Relaxed structures: P63/mmc WS2(0001) on P63mc CdS(0001)A

7 cells of WS2(0001) on 4 of CdS(0001)A, with [1-540] along [11-20]; the film is strained by −1.0% and −1.0% in the plane and +1.1% along its normal. The learned potential PET-MAD placed the film on the substrate, for up to three pairs of terminations. DFT then relaxed up to 6 Å on each side of the interface, with the rest of the substrate held and the rest of the film rigid, and the same atoms of each slab alone.

The interface (28 Cd, 84 S and 28 W atoms), relaxed in r2SCAN+rVV10:
140
Lattice="8.2985 0 0 -4.1492 7.1867 0 0 0 60.48" pbc="T T F"
Cd -0.046 2.396 6.934
S 4.141 4.8 7.88
S 1.917 1.288 8.233
S 6.326 1.283 8.225
S -0.015 4.651 8.226
Cd 4.116 2.537 8.896
Cd 2.183 5.931 8.898
Cd -2.21 5.95 8.906
Cd -0.032 2.422 9.635
S 4.149 2.393 11.506
S -2.072 5.99 11.512
S 2.071 5.99 11.509
S 0.004 2.391 12.006
Cd 2.075 1.198 12.43
Cd 6.224 1.198 12.43
Cd 0 4.791 12.43
Cd 4.149 4.791 12.43
S 2.075 1.198 14.971
S 6.224 1.198 14.971
S 0 4.791 14.971
S 4.149 4.791 14.971
Cd 0 2.396 15.81
Cd 4.149 2.396 15.81
Cd -2.075 5.989 15.81
Cd 2.075 5.989 15.81
S 0 2.396 18.351
S 4.149 2.396 18.351
S -2.075 5.989 18.351
S 2.075 5.989 18.351
Cd 2.075 1.198 19.191
Cd 6.224 1.198 19.191
Cd 0 4.791 19.191
Cd 4.149 4.791 19.191
S 2.075 1.198 21.731
S 6.224 1.198 21.731
S 0 4.791 21.731
S 4.149 4.791 21.731
Cd 0 2.396 22.571
Cd 4.149 2.396 22.571
Cd -2.075 5.989 22.571
Cd 2.075 5.989 22.571
S 0.002 2.422 25.116
S 4.206 2.401 25.12
S -2.046 5.973 25.107
S 2.113 5.989 25.057
Cd 2.094 1.205 25.855
Cd 6.263 1.141 25.992
Cd 0.07 4.836 25.977
Cd 4.144 4.816 25.975
S 2.108 1.204 28.424
S 6.288 0.991 28.52
S 0.24 4.924 28.494
S 4.017 4.895 28.494
Cd 4.327 2.463 28.631
Cd -0.083 2.501 28.655
Cd -2.026 5.845 28.692
S 8.014 0.362 31.761
S 2.685 1.395 31.783
S 5.633 2.423 31.772
S 0.311 3.433 31.771
S 3.26 4.467 31.774
S -2.067 5.502 31.767
S 0.9 6.529 31.758
W 1.49 0.026 33.343
W 4.457 1.046 33.349
W -0.882 2.072 33.341
W 5.041 4.132 33.344
W -0.283 5.157 33.334
W 2.674 6.183 33.337
W 2.085 3.101 33.354
S 8.01 0.363 34.915
S 2.679 1.388 34.926
S 5.641 2.421 34.918
S 0.301 3.444 34.916
S 3.268 4.476 34.923
S -2.062 5.499 34.911
S 0.9 6.52 34.916
S 1.493 0.027 38.043
S 4.457 1.054 38.043
S -0.878 2.081 38.043
S 2.086 3.107 38.043
S 5.049 4.134 38.043
S -0.285 5.161 38.043
S 2.678 6.187 38.043
W 8.013 0.37 39.615
W 2.678 1.397 39.615
W 5.641 2.423 39.615
W 0.307 3.45 39.615
W 3.27 4.477 39.615
W -2.064 5.503 39.615
W 0.899 6.53 39.615
S 1.493 0.028 41.187
S 4.457 1.055 41.187
S -0.878 2.081 41.187
S 2.085 3.108 41.187
S 5.049 4.135 41.187
S -0.285 5.161 41.187
S 2.678 6.188 41.187
S 8.01 0.37 44.319
S 2.675 1.397 44.319
S 5.639 2.424 44.319
S 0.304 3.45 44.319
S 3.268 4.477 44.319
S -2.067 5.504 44.319
S 0.897 6.53 44.319
W 1.49 0.028 45.891
W 4.454 1.055 45.891
W -0.881 2.081 45.891
W 2.083 3.108 45.891
W 5.047 4.135 45.891
W -0.288 5.161 45.891
W 2.676 6.188 45.891
S 8.011 0.37 47.463
S 2.676 1.397 47.463
S 5.639 2.423 47.463
S 0.305 3.45 47.463
S 3.268 4.477 47.463
S -2.066 5.503 47.463
S 0.897 6.53 47.463
S 1.487 0.024 50.518
S 4.451 1.051 50.518
S -0.884 2.078 50.518
S 2.08 3.104 50.518
S 5.044 4.131 50.518
S -0.291 5.158 50.518
S 2.673 6.184 50.518
W 8.006 0.366 52.09
W 2.671 1.392 52.09
W 5.635 2.419 52.09
W 0.301 3.446 52.09
W 3.264 4.472 52.09
W -2.071 5.499 52.09
W 0.893 6.526 52.09
S 1.488 0.024 53.66
S 4.452 1.05 53.66
S -0.883 2.077 53.66
S 2.081 3.104 53.66
S 5.045 4.13 53.66
S -0.29 5.157 53.66
S 2.674 6.184 53.66

The strained slab of P63/mmc WS2(0001) alone (56 S and 28 W atoms), relaxed in r2SCAN+rVV10:
84
Lattice="8.2985 0 0 -4.1492 7.1867 0 0 0 35.84" pbc="T T F"
S 8.056 0.368 7.013
S 2.722 1.395 7.013
S 5.685 2.422 7.013
S 0.35 3.449 7.013
S 3.314 4.475 7.013
S -2.021 5.501 7.013
S 0.943 6.528 7.013
W 1.535 0.026 8.584
W 4.499 1.052 8.584
W -0.836 2.079 8.584
W 2.128 3.106 8.584
W 5.091 4.132 8.584
W -0.243 5.159 8.584
W 2.72 6.186 8.584
S 8.055 0.369 10.156
S 2.72 1.396 10.155
S 5.684 2.423 10.156
S 0.349 3.449 10.156
S 3.312 4.475 10.156
S -2.022 5.503 10.155
S 0.941 6.529 10.156
S 1.532 0.024 13.21
S 4.496 1.051 13.21
S -0.839 2.078 13.21
S 2.125 3.104 13.21
S 5.089 4.131 13.21
S -0.246 5.158 13.21
S 2.718 6.184 13.21
W 8.052 0.367 14.782
W 2.717 1.394 14.782
W 5.681 2.42 14.782
W 0.346 3.447 14.782
W 3.31 4.474 14.782
W -2.025 5.5 14.782
W 0.939 6.527 14.782
S 1.532 0.025 16.354
S 4.496 1.052 16.354
S -0.839 2.078 16.354
S 2.125 3.105 16.354
S 5.089 4.132 16.354
S -0.246 5.158 16.354
S 2.718 6.185 16.354
S 8.049 0.367 19.486
S 2.714 1.394 19.486
S 5.678 2.421 19.486
S 0.343 3.447 19.486
S 3.307 4.474 19.486
S -2.028 5.501 19.486
S 0.936 6.527 19.486
W 1.53 0.025 21.058
W 4.493 1.052 21.058
W -0.842 2.079 21.058
W 2.122 3.105 21.058
W 5.086 4.132 21.058
W -0.249 5.159 21.058
W 2.715 6.185 21.058
S 8.05 0.367 22.63
S 2.715 1.394 22.63
S 5.679 2.42 22.63
S 0.344 3.447 22.63
S 3.308 4.474 22.63
S -2.027 5.5 22.63
S 0.937 6.527 22.63
S 1.527 0.021 25.685
S 4.49 1.048 25.685
S -0.844 2.075 25.685
S 2.119 3.101 25.685
S 5.083 4.128 25.685
S -0.252 5.155 25.685
S 2.712 6.181 25.685
W 8.046 0.363 27.257
W 2.711 1.389 27.257
W 5.675 2.416 27.257
W 0.34 3.443 27.257
W 3.304 4.469 27.257
W -2.031 5.496 27.257
W 0.933 6.523 27.257
S 1.528 0.021 28.828
S 4.491 1.048 28.828
S -0.843 2.074 28.828
S 2.12 3.101 28.828
S 5.084 4.128 28.828
S -0.251 5.154 28.828
S 2.713 6.181 28.828

The interface (28 Cd, 84 S and 28 W atoms), relaxed in r2SCAN+rVV10:
140
Lattice="8.2985 0 0 -4.1492 7.1867 0 0 0 60.48" pbc="T T F"
S 2.058 1.144 7.223
S -0.062 4.819 7.225
S 4.183 4.824 7.227
Cd 0.375 2.621 8.207
Cd 3.745 2.622 8.203
Cd 2.059 5.546 8.203
Cd -2.087 5.992 8.184
S -0.014 2.397 10.697
S 4.146 2.396 10.695
S -2.083 5.993 10.748
S 2.067 5.999 10.694
Cd 2.066 1.191 11.53
Cd 6.214 1.201 11.53
Cd -0.017 4.802 11.53
Cd 4.15 4.799 11.53
S 2.075 1.198 14.071
S 6.224 1.198 14.071
S 0 4.791 14.071
S 4.149 4.791 14.071
Cd 0 2.396 14.911
Cd 4.149 2.396 14.911
Cd -2.075 5.989 14.911
Cd 2.075 5.989 14.911
S 0 2.396 17.451
S 4.149 2.396 17.451
S -2.075 5.989 17.451
S 2.075 5.989 17.451
Cd 2.075 1.198 18.291
Cd 6.224 1.198 18.291
Cd 0 4.791 18.291
Cd 4.149 4.791 18.291
S 2.075 1.198 20.832
S 6.224 1.198 20.832
S 0 4.791 20.832
S 4.149 4.791 20.832
Cd 0 2.396 21.672
Cd 4.149 2.396 21.672
Cd -2.075 5.989 21.672
Cd 2.075 5.989 21.672
S 0 2.396 24.212
S 4.149 2.396 24.212
S -2.075 5.989 24.212
S 2.075 5.989 24.212
Cd 2.073 1.221 24.926
Cd 0.017 4.783 24.932
Cd 4.128 4.783 24.94
Cd 6.221 1.193 25.304
S 2.077 1.104 27.414
S 0.008 4.704 27.43
S 4.16 4.71 27.438
Cd -2.062 5.902 27.659
S 6.226 1.107 27.995
Cd 0.168 2.391 28.552
Cd 3.989 2.393 28.551
Cd 2.082 5.686 28.576
S 2.079 3.457 29.89
S 1.483 0.664 32.674
S 4.445 1.692 32.677
S -0.874 2.706 32.673
S 5.036 4.756 32.676
S -0.283 5.787 32.679
S 2.663 6.806 32.678
S 2.078 3.747 32.757
W 3.262 0.315 34.249
W 6.228 1.341 34.249
W -1.478 4.419 34.249
W 4.448 6.473 34.25
W 0.894 2.369 34.272
W 3.855 3.395 34.276
W 1.484 5.45 34.284
S 1.488 0.648 35.828
S 4.453 1.674 35.828
S -0.892 2.71 35.828
S 5.049 4.768 35.829
S -0.305 5.792 35.832
S 2.678 6.825 35.833
S 2.078 3.735 35.865
S -0.288 0.971 39.053
S 2.676 1.997 39.053
S 5.64 3.024 39.053
S 0.305 4.051 39.053
S 3.269 5.077 39.053
S -2.066 6.104 39.053
S 0.898 7.131 39.053
W 3.268 0.287 40.625
W 6.232 1.313 40.625
W 0.897 2.34 40.625
W 3.861 3.367 40.625
W -1.474 4.393 40.625
W 1.49 5.42 40.625
W 4.454 6.447 40.625
S -0.288 0.972 42.197
S 2.676 1.998 42.197
S 5.64 3.025 42.197
S 0.305 4.051 42.197
S 3.269 5.078 42.197
S -2.066 6.105 42.197
S 0.898 7.131 42.197
S 3.265 0.287 45.329
S 6.229 1.314 45.329
S 0.894 2.34 45.329
S 3.858 3.367 45.329
S -1.477 4.394 45.329
S 1.487 5.42 45.329
S 4.451 6.447 45.329
W -0.291 0.972 46.901
W 2.673 1.998 46.901
W 5.637 3.025 46.901
W 0.302 4.052 46.901
W 3.266 5.078 46.901
W -2.069 6.105 46.901
W 0.895 7.132 46.901
S 3.266 0.287 48.473
S 6.23 1.313 48.473
S 0.895 2.34 48.473
S 3.859 3.367 48.473
S -1.476 4.393 48.473
S 1.488 5.42 48.473
S 4.452 6.447 48.473
S -0.293 0.968 51.528
S 2.67 1.994 51.528
S 5.634 3.021 51.528
S 0.299 4.048 51.528
S 3.263 5.075 51.528
S -2.072 6.101 51.528
S 0.892 7.128 51.528
W 3.262 0.283 53.099
W 6.226 1.309 53.099
W 0.891 2.336 53.099
W 3.855 3.363 53.099
W -1.48 4.389 53.099
W 1.484 5.416 53.099
W 4.447 6.443 53.099
S -0.292 0.967 54.67
S 2.671 1.994 54.67
S 5.635 3.021 54.67
S 0.3 4.047 54.67
S 3.264 5.074 54.67
S -2.071 6.101 54.67
S 0.893 7.127 54.67
